Relaxed structures from a DFT study of the reaction N-Hf(NH2)(NMe2)2* + NH3 → N-Hf(NH2)2(NMe2)* + HNMe2 (co-reactant's ligand exchange; following N-H* + Hf(NMe2)4 → N-Hf(NMe2)3* + HNMe2 and then N-Hf(NMe2)3* + NH3 → N-Hf(NH2)(NMe2)2* + HNMe2; the grafted Hf is bonded to one NH and one NH2 of the surface) on β-Si3N4(0001) with 6.0 NH2 and 6.0 NH per nm²

They can include metastable forms and reference structures, such as a clean host or a free molecule. Learned potentials proposed many of the starting structures, and made any amorphous part.

A slab (C4H58HfN72Si45), relaxed in r2SCAN+rVV10 with the first 60 atoms held:
180
Lattice="13.1581 0 0 -6.5791 11.3953 0 0 0 25" pbc="T T F"
H 10.907 0.976 6
H 6.859 1.361 6
H 1.971 1.461 6
H 4.328 4.775 6
H 0.28 5.159 6
H 8.55 5.26 6
H -2.251 8.573 6
H 6.859 8.958 6
H 1.971 9.058 6
H 4.546 1.866 6.36
H -0.657 2.727 6.36
H 9.269 3.005 6.359
H -2.033 5.664 6.36
H 5.922 6.525 6.36
H 2.689 6.803 6.359
H 4.546 9.463 6.36
H -0.657 10.323 6.36
H -3.89 10.602 6.359
N 8.772 0 7.197
Si 10.487 0.212 7.197
Si 7.731 1.379 7.197
Si 1.52 2.207 7.197
N -0.203 2.392 7.197
N 4.609 2.426 7.197
N 8.752 2.779 7.197
N 2.193 3.798 7.197
Si 3.908 4.011 7.197
Si 1.152 5.177 7.197
Si 8.099 6.006 7.197
N -1.97 6.225 7.197
N 6.376 6.191 7.197
N 2.173 6.577 7.197
N -4.386 7.597 7.197
Si -2.672 7.809 7.197
Si 7.731 8.975 7.197
Si 1.52 9.804 7.197
N -0.203 9.989 7.197
N 4.609 10.023 7.197
N -4.406 10.375 7.197
N 4.386 0 8.649
N 10.985 1.02 8.649
N 1.97 1.372 8.649
N 6.783 1.406 8.649
Si 5.059 1.591 8.649
Si -1.152 2.42 8.649
Si 9.251 3.586 8.649
N -2.193 3.799 8.649
N 4.406 4.818 8.649
N 0.203 5.205 8.649
N 8.549 5.171 8.649
Si -1.52 5.389 8.649
Si 5.427 6.218 8.649
Si 2.672 7.384 8.649
N 4.386 7.597 8.649
N -2.173 8.617 8.649
N 1.97 8.969 8.649
N 6.782 9.003 8.649
Si 5.059 9.188 8.649
Si -1.152 10.017 8.649
Si -3.908 11.183 8.649
Si 10.491 0.198 10.1
Si 7.741 1.388 10.1
Si 1.508 2.213 10.092
N -0.217 2.387 10.092
N 4.612 2.413 10.097
N 8.757 2.794 10.095
N 2.192 3.801 10.129
Si 3.912 4.004 10.099
Si 1.157 5.193 10.108
Si 8.086 6.01 10.1
N -1.959 6.21 10.098
N 6.361 6.195 10.093
N 2.181 6.594 10.098
N -4.386 7.6 10.128
Si -2.665 7.795 10.103
Si 7.737 8.989 10.104
Si 1.508 9.804 10.102
N -0.218 9.986 10.094
N 4.619 10.01 10.096
N -4.399 10.391 10.098
N 2.193 11.394 10.123
N 1.973 1.384 11.545
Si 5.077 1.578 11.547
Si -1.171 2.402 11.545
N 4.404 4.814 11.544
N 10.977 1.004 11.552
N 6.796 1.403 11.552
Si 9.245 3.609 11.555
N 0.221 5.213 11.562
N 8.538 5.184 11.555
Si -1.496 5.386 11.564
Si 5.417 6.215 11.554
Si 2.664 7.401 11.564
N -2.17 8.598 11.557
N 1.952 8.976 11.557
N 6.799 9.027 11.562
Si 5.076 9.191 11.563
Si -1.161 9.998 11.553
Si -3.908 11.198 11.559
N -2.19 11.388 11.646
N -2.192 3.797 11.654
N 4.385 7.604 11.655
N -0.156 2.385 12.919
N 4.577 2.461 12.919
N 8.735 2.739 12.936
N 6.431 6.228 12.929
N -2.002 6.253 12.949
N 2.156 6.538 12.95
N -0.158 10.007 12.937
N 4.57 10.064 12.944
Si 10.474 0.238 13.027
Si 7.728 1.363 13.01
Si 1.537 2.239 12.974
Si 3.928 4.039 13.018
Si 8.124 6.022 13.017
Si -2.671 7.824 13.026
Si 7.726 8.976 13.029
Si 1.537 9.801 13.023
N -4.416 10.358 12.961
Si 1.13 5.172 13.054
N 2.218 3.809 13.175
N -4.379 7.614 13.181
N 2.185 11.392 13.172
H 9.496 2.682 13.614
H -0.522 3.034 13.614
H -2.416 5.625 13.637
H 2.897 6.51 13.649
H 6.082 6.894 13.618
H 4.161 9.431 13.631
H -3.663 10.303 13.645
H -0.546 10.616 13.651
H 4.744 1.943 13.771
N 10.839 1.152 14.433
N 4.378 4.901 14.424
N 8.695 5.197 14.423
N -2.235 8.729 14.439
N 6.727 8.894 14.435
N 2.093 8.986 14.438
N 6.746 1.353 14.453
N 0.283 4.956 14.51
H 5.349 5.143 14.546
N 1.856 1.581 14.576
H 8.405 4.243 14.57
H 1.777 8.044 14.617
H -1.245 8.849 14.603
H 6.051 9.628 14.585
H 1.42 0.674 14.72
H 11.755 1.454 14.733
H -0.521 5.547 14.672
H 2.848 1.457 14.753
H 6.418 2.257 14.769
H 7.198 0.885 15.228
H 10.257 0.954 15.234
H 3.952 4.515 15.267
H 8.669 5.733 15.279
H -2.688 8.389 15.278
H 7.203 8.64 15.288
H 2.118 9.54 15.281
Hf 1.081 3.633 15.957
H -0.177 6.624 16.356
H -0.033 1.133 16.498
N -0.186 2.13 16.567
H 4.814 2.498 16.603
H 3.343 1.508 16.717
N 3 3.591 16.82
C 3.816 2.425 17.075
H -0.948 2.292 17.212
H 4.593 4.93 17.262
N 0.369 4.892 17.412
H 2.966 5.626 17.357
C -0.191 6.222 17.369
C 3.548 4.723 17.548
H -1.231 6.244 17.737
H 0.38 6.915 18.009
H 3.994 2.287 18.153
H 3.549 4.541 18.633
H 0.909 3.449 18.847
C 0.421 4.424 18.783
H -0.587 4.323 19.219
H 0.979 5.123 19.426

A slab (C4H58HfN72Si45), relaxed in r2SCAN+rVV10 with the first 60 atoms held:
180
Lattice="13.1581 0 0 -6.5791 11.3953 0 0 0 25" pbc="T T F"
H 10.907 0.976 6
H 6.859 1.361 6
H 1.971 1.461 6
H 4.328 4.775 6
H 0.28 5.159 6
H 8.55 5.26 6
H -2.251 8.573 6
H 6.859 8.958 6
H 1.971 9.058 6
H 4.546 1.866 6.36
H -0.657 2.727 6.36
H 9.269 3.005 6.359
H -2.033 5.664 6.36
H 5.922 6.525 6.36
H 2.689 6.803 6.359
H 4.546 9.463 6.36
H -0.657 10.323 6.36
H -3.89 10.602 6.359
N 8.772 0 7.197
Si 10.487 0.212 7.197
Si 7.731 1.379 7.197
Si 1.52 2.207 7.197
N -0.203 2.392 7.197
N 4.609 2.426 7.197
N 8.752 2.779 7.197
N 2.193 3.798 7.197
Si 3.908 4.011 7.197
Si 1.152 5.177 7.197
Si 8.099 6.006 7.197
N -1.97 6.225 7.197
N 6.376 6.191 7.197
N 2.173 6.577 7.197
N -4.386 7.597 7.197
Si -2.672 7.809 7.197
Si 7.731 8.975 7.197
Si 1.52 9.804 7.197
N -0.203 9.989 7.197
N 4.609 10.023 7.197
N -4.406 10.375 7.197
N 4.386 0 8.649
N 10.985 1.02 8.649
N 1.97 1.372 8.649
N 6.783 1.406 8.649
Si 5.059 1.591 8.649
Si -1.152 2.42 8.649
Si 9.251 3.586 8.649
N -2.193 3.799 8.649
N 4.406 4.818 8.649
N 0.203 5.205 8.649
N 8.549 5.171 8.649
Si -1.52 5.389 8.649
Si 5.427 6.218 8.649
Si 2.672 7.384 8.649
N 4.386 7.597 8.649
N -2.173 8.617 8.649
N 1.97 8.969 8.649
N 6.782 9.003 8.649
Si 5.059 9.188 8.649
Si -1.152 10.017 8.649
Si -3.908 11.183 8.649
Si 10.491 0.198 10.1
Si 7.741 1.388 10.099
Si 1.509 2.213 10.092
N -0.217 2.387 10.092
N 4.611 2.413 10.096
N 8.757 2.795 10.096
N 2.192 3.801 10.122
Si 3.911 4.004 10.097
Si 1.157 5.193 10.108
Si 8.086 6.01 10.101
N -1.96 6.21 10.099
N 6.362 6.198 10.092
N 2.18 6.594 10.099
N -4.386 7.6 10.129
Si -2.665 7.794 10.103
Si 7.736 8.989 10.105
Si 1.507 9.804 10.102
N -0.218 9.986 10.094
N 4.619 10.01 10.096
N -4.399 10.391 10.098
N 2.193 11.394 10.123
N 1.973 1.382 11.545
Si 5.076 1.578 11.545
Si -1.169 2.401 11.546
N 4.406 4.817 11.539
N 10.977 1.005 11.552
N 6.795 1.402 11.551
Si 9.246 3.609 11.556
N 0.221 5.212 11.563
N 8.539 5.185 11.556
Si -1.494 5.386 11.565
Si 5.417 6.216 11.553
Si 2.662 7.4 11.567
N -2.173 8.599 11.557
N 1.951 8.977 11.557
N 6.797 9.028 11.563
Si 5.075 9.192 11.564
Si -1.163 9.998 11.553
Si -3.909 11.197 11.56
N -2.19 11.387 11.646
N -2.191 3.797 11.657
N 4.383 7.604 11.659
N -0.153 2.381 12.923
N 4.582 2.463 12.916
N 8.734 2.74 12.937
N 6.428 6.224 12.932
N -1.999 6.255 12.95
N -0.161 10.005 12.938
N 4.568 10.066 12.945
Si 10.47 0.239 13.025
Si 7.726 1.365 13.009
Si 1.544 2.245 12.971
Si 3.926 4.039 13.007
Si 8.123 6.022 13.018
N 2.148 6.543 12.955
Si -2.673 7.824 13.026
Si 7.724 8.978 13.03
Si 1.535 9.802 13.023
N -4.418 10.361 12.964
N 2.221 3.812 13.13
Si 1.134 5.166 13.053
N -4.381 7.615 13.182
N 2.181 11.394 13.17
H 9.496 2.679 13.613
H -0.525 3.038 13.606
H -2.401 5.626 13.644
H 6.078 6.887 13.623
H 4.158 9.432 13.631
H -3.662 10.304 13.646
H 2.89 6.515 13.653
H -0.552 10.608 13.654
H 4.775 1.954 13.768
N 10.829 1.158 14.43
N 4.364 4.891 14.424
N 8.691 5.198 14.427
N -2.238 8.726 14.441
N 6.725 8.896 14.436
N 2.093 8.989 14.438
N 6.745 1.363 14.456
N 0.281 4.956 14.514
N 1.88 1.623 14.587
H 8.406 4.24 14.567
H 5.332 5.127 14.574
H 1.773 8.049 14.618
H -1.248 8.837 14.613
H 6.049 9.632 14.583
H 1.494 0.697 14.748
H 11.75 1.435 14.74
H -0.447 5.639 14.681
H 2.876 1.562 14.776
H 6.442 2.275 14.775
H 7.195 0.886 15.227
H 10.245 0.952 15.228
H 3.895 4.544 15.258
H 8.651 5.73 15.284
H -2.702 8.391 15.276
H 7.204 8.65 15.29
H 2.114 9.545 15.281
Hf 0.957 3.6 15.999
H 0 0.967 16.341
H -1.536 5.564 16.304
N -0.15 1.942 16.559
H 4.701 2.787 16.934
N 2.829 3.786 16.875
H 3.275 1.731 16.982
H 2.656 5.87 17.098
H -0.891 2.001 17.246
H 4.318 5.266 17.211
C 3.669 2.694 17.315
C -1.259 5.393 17.345
N -0.019 4.66 17.459
C 3.268 5.041 17.46
H -2.097 4.851 17.817
H -1.196 6.372 17.846
H 3.74 2.652 18.413
H 3.196 5.022 18.558
C 0.251 4.367 18.851
H 1.182 3.807 18.958
H -0.553 3.763 19.305
H 0.334 5.288 19.449

A slab (C4H58HfN72Si45), relaxed in r2SCAN+rVV10 with the first 60 atoms held:
180
Lattice="13.1581 0 0 -6.5791 11.3953 0 0 0 25" pbc="T T F"
H 10.907 0.976 6
H 6.859 1.361 6
H 1.971 1.461 6
H 4.328 4.775 6
H 0.28 5.159 6
H 8.55 5.26 6
H -2.251 8.573 6
H 6.859 8.958 6
H 1.971 9.058 6
H 4.546 1.866 6.36
H -0.657 2.727 6.36
H 9.268 3.005 6.359
H -2.033 5.664 6.36
H 5.922 6.525 6.36
H 2.69 6.803 6.359
H 4.546 9.463 6.36
H -0.657 10.323 6.36
H -3.89 10.602 6.359
N 8.772 0 7.197
Si 10.487 0.212 7.197
Si 7.731 1.378 7.197
Si 1.52 2.207 7.197
N -0.203 2.392 7.197
N 4.609 2.426 7.197
N 8.752 2.779 7.197
N 2.193 3.798 7.197
Si 3.908 4.011 7.197
Si 1.152 5.177 7.197
Si 8.099 6.006 7.197
N -1.97 6.225 7.197
N 6.376 6.19 7.197
N 2.173 6.577 7.197
N -4.386 7.597 7.197
Si -2.672 7.809 7.197
Si 7.731 8.975 7.197
Si 1.52 9.804 7.197
N -0.203 9.989 7.197
N 4.609 10.023 7.197
N -4.406 10.375 7.197
N 4.386 0 8.649
N 10.985 1.02 8.649
N 1.97 1.372 8.649
N 6.782 1.406 8.649
Si 5.059 1.591 8.649
Si -1.152 2.42 8.649
Si 9.251 3.586 8.649
N -2.193 3.798 8.649
N 4.406 4.818 8.649
N 0.203 5.205 8.649
N 8.549 5.171 8.649
Si -1.52 5.39 8.649
Si 5.427 6.218 8.649
Si 2.672 7.384 8.649
N 4.386 7.597 8.649
N -2.173 8.617 8.649
N 1.97 8.969 8.649
N 6.782 9.003 8.649
Si 5.059 9.188 8.649
Si -1.152 10.017 8.649
Si -3.908 11.183 8.649
Si 10.49 0.198 10.099
Si 7.74 1.389 10.101
Si 1.508 2.213 10.091
N -0.217 2.389 10.09
N 4.613 2.413 10.099
N 8.757 2.795 10.096
N 2.192 3.801 10.132
Si 3.913 4.004 10.103
Si 1.157 5.193 10.108
Si 8.085 6.01 10.101
N -1.958 6.212 10.099
N 6.36 6.193 10.093
N 2.18 6.593 10.098
N -4.386 7.599 10.129
Si -2.664 7.796 10.104
Si 7.737 8.988 10.104
Si 1.507 9.803 10.102
N -0.217 9.987 10.094
N 4.618 10.01 10.095
N -4.397 10.389 10.097
N 2.192 11.394 10.124
N 10.979 1.006 11.549
N 1.97 1.38 11.542
Si -1.175 2.407 11.539
N 6.797 1.408 11.555
Si 5.078 1.581 11.551
Si 9.244 3.611 11.555
N -2.194 3.802 11.649
N 4.403 4.811 11.552
N 0.222 5.21 11.563
N 8.536 5.185 11.556
Si -1.495 5.388 11.564
Si 5.416 6.213 11.556
Si 2.663 7.399 11.566
N -2.169 8.6 11.558
N 1.953 8.976 11.558
N 6.798 9.026 11.561
Si 5.077 9.189 11.561
Si -1.159 9.999 11.555
Si -3.906 11.195 11.557
N -2.188 11.389 11.649
N 4.384 7.602 11.655
N -0.163 2.4 12.911
N 4.573 2.461 12.924
N 8.74 2.74 12.938
N 6.433 6.237 12.928
N -1.995 6.257 12.949
N -0.153 10.011 12.938
N 4.57 10.063 12.94
Si 10.479 0.238 13.022
Si 7.729 1.367 13.014
Si 1.528 2.228 12.97
Si 3.923 4.04 13.03
Si 8.126 6.023 13.019
N 2.158 6.531 12.95
Si -2.67 7.825 13.027
Si 7.727 8.975 13.027
Si 1.543 9.807 13.023
N -4.413 10.352 12.955
Si 1.128 5.168 13.056
N 8.769 0.003 13.177
N 2.212 3.796 13.19
N -4.377 7.614 13.182
H 9.5 2.687 13.617
H -0.52 3.062 13.599
H 2.906 6.49 13.644
H 6.09 6.912 13.611
H 4.158 9.432 13.628
H -3.663 10.302 13.644
H -2.384 5.63 13.651
H -0.539 10.622 13.651
H 4.681 1.919 13.771
N 10.866 1.149 14.427
N 4.375 4.924 14.424
N 8.689 5.195 14.427
N -2.233 8.73 14.439
N 6.729 8.899 14.434
N 2.11 8.989 14.43
N 6.745 1.355 14.456
N 0.296 4.954 14.521
H 5.345 5.192 14.499
N 1.777 1.527 14.562
H 8.391 4.241 14.566
H 1.82 8.036 14.586
H -1.243 8.849 14.607
H 6.055 9.636 14.581
H 1.257 0.662 14.677
H 11.8 1.431 14.69
H 6.39 2.258 14.747
H 2.74 1.32 14.799
H -0.442 5.606 14.755
H 7.224 0.928 15.239
H 10.323 0.907 15.243
H 4.024 4.496 15.284
H 8.635 5.728 15.284
H -2.694 8.401 15.277
H 7.209 8.658 15.289
H 2.121 9.524 15.285
Hf 1.15 3.605 15.919
H 1.101 6.742 16.254
H 3.709 2.383 16.397
N 3.092 3.161 16.592
N -0.316 2.39 16.691
H -1.713 3.959 16.673
H 12.26 0.358 16.89
H 10.729 2.356 16.861
H 0.847 0.668 16.992
C -1.564 2.98 17.132
C -0.135 1.07 17.251
C 1.152 6.436 17.3
H 3.478 3.655 17.388
N 0.999 5.004 17.411
H 2.113 6.788 17.711
H 0.358 6.967 17.852
H -1.589 3.113 18.226
H -0.206 1.08 18.35
C 1.021 4.596 18.799
H 0.873 3.518 18.89
H 1.98 4.841 19.287
H 0.232 5.099 19.381

A slab (C4H58HfN72Si45), relaxed in r2SCAN+rVV10 with the first 60 atoms held:
180
Lattice="13.1581 0 0 -6.5791 11.3953 0 0 0 27.5" pbc="T T F"
H 10.907 0.976 6
H 6.859 1.361 6
H 1.971 1.461 6
H 4.328 4.775 6
H 0.28 5.159 6
H 8.55 5.26 6
H -2.251 8.573 6
H 6.859 8.958 6
H 1.971 9.058 6
H 4.546 1.866 6.36
H -0.657 2.727 6.36
H 9.269 3.005 6.359
H -2.033 5.664 6.36
H 5.922 6.525 6.36
H 2.689 6.803 6.359
H 4.546 9.463 6.36
H -0.657 10.323 6.36
H -3.89 10.602 6.359
N 8.772 0 7.197
Si 10.487 0.212 7.197
Si 7.731 1.379 7.197
Si 1.52 2.207 7.197
N -0.203 2.392 7.197
N 4.609 2.426 7.197
N 8.752 2.779 7.197
N 2.193 3.798 7.197
Si 3.908 4.011 7.197
Si 1.152 5.177 7.197
Si 8.099 6.006 7.197
N -1.97 6.225 7.197
N 6.376 6.191 7.197
N 2.173 6.577 7.197
N -4.386 7.597 7.197
Si -2.672 7.809 7.197
Si 7.731 8.975 7.197
Si 1.52 9.804 7.197
N -0.203 9.989 7.197
N 4.609 10.023 7.197
N -4.406 10.375 7.197
N 4.386 0 8.649
N 10.985 1.02 8.649
N 1.97 1.372 8.649
N 6.783 1.406 8.649
Si 5.059 1.591 8.649
Si -1.152 2.42 8.649
Si 9.251 3.586 8.649
N -2.193 3.799 8.649
N 4.406 4.818 8.649
N 0.203 5.205 8.649
N 8.549 5.171 8.649
Si -1.52 5.389 8.649
Si 5.427 6.218 8.649
Si 2.672 7.384 8.649
N 4.386 7.597 8.649
N -2.173 8.617 8.649
N 1.97 8.969 8.649
N 6.782 9.003 8.649
Si 5.059 9.188 8.649
Si -1.152 10.017 8.649
Si -3.908 11.183 8.649
Si 10.491 0.198 10.099
Si 7.74 1.389 10.101
Si 1.508 2.213 10.091
N -0.217 2.389 10.09
N 4.614 2.414 10.098
N 8.757 2.795 10.096
N 2.193 3.801 10.133
Si 3.913 4.004 10.103
Si 1.158 5.193 10.108
Si 8.085 6.009 10.101
N -1.957 6.211 10.099
N 6.36 6.192 10.093
N 2.18 6.593 10.098
N -4.386 7.599 10.129
Si -2.664 7.796 10.103
Si 7.737 8.987 10.103
Si 1.507 9.803 10.102
N -0.218 9.987 10.094
N 4.619 10.01 10.095
N -4.397 10.389 10.096
N 2.192 11.394 10.126
N 10.979 1.006 11.549
N 1.97 1.379 11.54
Si -1.175 2.407 11.54
N 6.797 1.408 11.555
Si 5.078 1.581 11.55
Si 9.245 3.61 11.555
N -2.194 3.802 11.65
N 4.403 4.81 11.552
N 0.222 5.21 11.563
N 8.537 5.184 11.556
Si -1.494 5.388 11.565
Si 5.416 6.213 11.555
Si 2.664 7.399 11.565
N -2.169 8.6 11.557
N 1.953 8.976 11.558
N 6.799 9.026 11.56
Si 5.077 9.189 11.561
Si -1.159 9.999 11.555
Si -3.905 11.194 11.555
N -2.188 11.39 11.648
N 4.385 7.602 11.654
N -0.162 2.399 12.911
N 4.572 2.46 12.924
N 8.741 2.739 12.937
N 6.433 6.239 12.927
N -1.995 6.258 12.949
N 2.161 6.53 12.949
N -0.153 10.011 12.937
N 4.57 10.064 12.94
Si 10.479 0.239 13.023
Si 7.729 1.367 13.014
Si 1.529 2.225 12.969
Si 3.923 4.041 13.031
Si 8.127 6.022 13.018
Si -2.67 7.827 13.027
Si 7.727 8.975 13.026
Si 1.543 9.806 13.023
N -4.412 10.351 12.953
Si 1.128 5.169 13.056
N 8.769 0.003 13.177
N 2.211 3.794 13.199
N -4.377 7.614 13.182
H 9.501 2.686 13.617
H -0.519 3.059 13.6
H 2.907 6.49 13.644
H 6.091 6.915 13.61
H 4.161 9.433 13.628
H -3.663 10.301 13.642
H -0.537 10.625 13.65
H -2.382 5.631 13.652
H 4.67 1.915 13.769
N 10.867 1.148 14.429
N 4.378 4.926 14.424
N 8.688 5.194 14.427
N -2.235 8.735 14.438
N 6.729 8.9 14.433
N 2.109 8.987 14.429
N 6.744 1.354 14.455
N 0.297 4.958 14.522
H 5.348 5.196 14.493
N 1.779 1.516 14.557
H 8.391 4.239 14.562
H 1.82 8.033 14.583
H -1.246 8.854 14.607
H 6.056 9.637 14.583
H 1.248 0.658 14.671
H 11.8 1.432 14.695
H 6.381 2.255 14.741
H 2.741 1.293 14.79
H -0.437 5.611 14.761
H 7.225 0.934 15.24
H 10.321 0.909 15.243
H 4.037 4.49 15.284
H 8.63 5.725 15.284
H -2.696 8.405 15.276
H 7.209 8.656 15.288
H 2.113 9.52 15.286
Hf 1.175 3.602 15.9
H 1.121 6.742 16.249
H 3.727 2.358 16.378
N 3.114 3.139 16.576
H -1.688 3.972 16.646
N -0.297 2.397 16.679
H 12.268 0.371 16.903
H 10.751 2.375 16.871
H 0.857 0.671 16.993
C -1.537 3.001 17.122
C -0.121 1.082 17.252
C 1.214 6.429 17.289
H 3.507 3.632 17.369
N 1.051 4.998 17.399
H 2.195 6.771 17.66
H 0.45 6.965 17.878
H -1.552 3.154 18.213
H -0.186 1.104 18.352
C 1.105 4.583 18.783
H 0.942 3.506 18.871
H 2.082 4.808 19.245
H 0.342 5.095 19.389

A slab (C4H61HfN73Si45), relaxed in r2SCAN+rVV10 with the first 60 atoms held:
184
Lattice="13.1581 0 0 -6.5791 11.3953 0 0 0 27.5" pbc="T T F"
H 10.907 0.976 6
H 6.859 1.361 6
H 1.971 1.461 6
H 4.328 4.775 6
H 0.28 5.159 6
H 8.55 5.26 6
H -2.251 8.573 6
H 6.859 8.958 6
H 1.971 9.058 6
H 4.546 1.866 6.36
H -0.657 2.727 6.36
H 9.269 3.005 6.359
H -2.033 5.664 6.36
H 5.922 6.525 6.36
H 2.689 6.803 6.359
H 4.546 9.463 6.36
H -0.657 10.323 6.36
H -3.89 10.602 6.359
N 8.772 0 7.197
Si 10.487 0.212 7.197
Si 7.731 1.379 7.197
Si 1.52 2.207 7.197
N -0.203 2.392 7.197
N 4.609 2.426 7.197
N 8.752 2.779 7.197
N 2.193 3.798 7.197
Si 3.908 4.011 7.197
Si 1.152 5.177 7.197
Si 8.099 6.006 7.197
N -1.97 6.225 7.197
N 6.376 6.191 7.197
N 2.173 6.577 7.197
N -4.386 7.597 7.197
Si -2.672 7.809 7.197
Si 7.731 8.975 7.197
Si 1.52 9.804 7.197
N -0.203 9.989 7.197
N 4.609 10.023 7.197
N -4.406 10.375 7.197
N 4.386 0 8.649
N 10.985 1.02 8.649
N 1.97 1.372 8.649
N 6.783 1.406 8.649
Si 5.059 1.591 8.649
Si -1.152 2.42 8.649
Si 9.251 3.586 8.649
N -2.193 3.799 8.649
N 4.406 4.818 8.649
N 0.203 5.205 8.649
N 8.549 5.171 8.649
Si -1.52 5.389 8.649
Si 5.427 6.218 8.649
Si 2.672 7.384 8.649
N 4.386 7.597 8.649
N -2.173 8.617 8.649
N 1.97 8.969 8.649
N 6.782 9.003 8.649
Si 5.059 9.188 8.649
Si -1.152 10.017 8.649
Si -3.908 11.183 8.649
Si 10.49 0.196 10.098
Si 7.739 1.389 10.1
Si 1.51 2.214 10.095
N -0.215 2.388 10.086
N 4.616 2.411 10.099
N 8.755 2.794 10.092
N 2.195 3.801 10.13
Si 3.916 4.001 10.103
Si 1.16 5.192 10.106
Si 8.084 6.01 10.1
N -1.957 6.215 10.096
N 6.36 6.193 10.093
N 2.182 6.593 10.098
N -4.385 7.599 10.129
Si -2.664 7.797 10.103
Si 7.737 8.987 10.104
Si 1.506 9.802 10.103
N -0.22 9.988 10.097
N 4.618 10.008 10.095
N -4.398 10.39 10.099
N 2.191 11.393 10.127
N 10.981 1.004 11.546
Si -1.177 2.408 11.531
Si 9.248 3.613 11.546
N 1.964 1.384 11.551
N 6.796 1.414 11.558
Si 5.075 1.584 11.558
N -2.194 3.803 11.631
N 4.415 4.799 11.555
N 0.223 5.212 11.559
N 8.534 5.183 11.554
Si -1.492 5.386 11.556
Si 5.416 6.21 11.557
Si 2.662 7.398 11.566
N -2.17 8.601 11.562
N 1.951 8.975 11.56
N 6.799 9.017 11.56
Si 5.077 9.185 11.56
Si -1.162 10.003 11.559
Si -3.912 11.2 11.558
N 4.383 7.598 11.654
N -2.192 11.393 11.658
N -0.177 2.413 12.904
N 4.572 2.452 12.942
N 8.764 2.736 12.926
N -2.006 6.246 12.938
N 6.432 6.237 12.929
N -0.154 10.013 12.941
N 4.572 10.06 12.939
N -4.431 10.352 12.946
Si 10.485 0.236 13.02
Si 7.742 1.373 13.006
Si 1.511 2.225 12.988
Si 3.917 4.036 13.032
Si 8.124 6.018 13.018
N 2.159 6.528 12.95
Si -2.673 7.815 13.022
Si 7.724 8.97 13.029
Si 1.545 9.808 13.025
Si 1.128 5.164 13.053
N 8.774 0.005 13.177
N 2.209 3.792 13.186
N -4.378 7.61 13.186
H 9.525 2.681 13.603
H -0.535 3.079 13.587
H -2.395 5.617 13.639
H 2.912 6.476 13.639
H 6.086 6.907 13.615
H 4.163 9.432 13.63
H 4.391 1.839 13.73
H -3.759 10.423 13.703
H -0.523 10.63 13.657
N 10.871 1.143 14.429
N 4.361 4.937 14.421
N 8.681 5.184 14.427
N 6.73 8.895 14.439
N 2.11 8.988 14.43
N 6.789 1.399 14.47
H 8.389 4.225 14.543
N 0.28 4.955 14.51
H 5.334 5.188 14.509
N -2.187 8.653 14.472
N 1.705 1.535 14.584
H 6.285 2.27 14.602
H 1.836 8.028 14.573
H -1.181 8.715 14.582
H 6.06 9.634 14.591
H 1.081 0.74 14.695
H 11.802 1.442 14.686
H -0.46 5.609 14.73
H 2.628 1.201 14.891
H 10.346 0.876 15.249
H 7.392 1.247 15.272
H 3.992 4.519 15.278
H 8.582 5.704 15.288
H -2.578 8.187 15.284
H 7.212 8.648 15.291
H 2.099 9.516 15.29
H -2.405 10.577 15.332
H 5.157 0.477 15.414
N 4.213 0.157 15.637
Hf 1.106 3.613 15.93
H 1.07 6.753 16.221
H 3.645 2.424 16.329
H 4.115 0.16 16.647
N 3.046 3.196 16.589
N -0.36 2.403 16.719
H -1.782 3.948 16.65
H 10.687 2.338 16.883
H 12.242 0.368 16.951
H 0.825 0.703 17.05
C -1.617 2.985 17.14
C -0.163 1.096 17.301
C 1.133 6.461 17.27
H 3.469 3.684 17.369
N 0.943 5.036 17.407
H 2.113 6.793 17.654
H 0.368 7.024 17.831
H -1.651 3.15 18.229
H -0.236 1.121 18.401
C 0.981 4.647 18.799
H 0.793 3.576 18.907
H 1.96 4.859 19.264
H 0.226 5.189 19.391
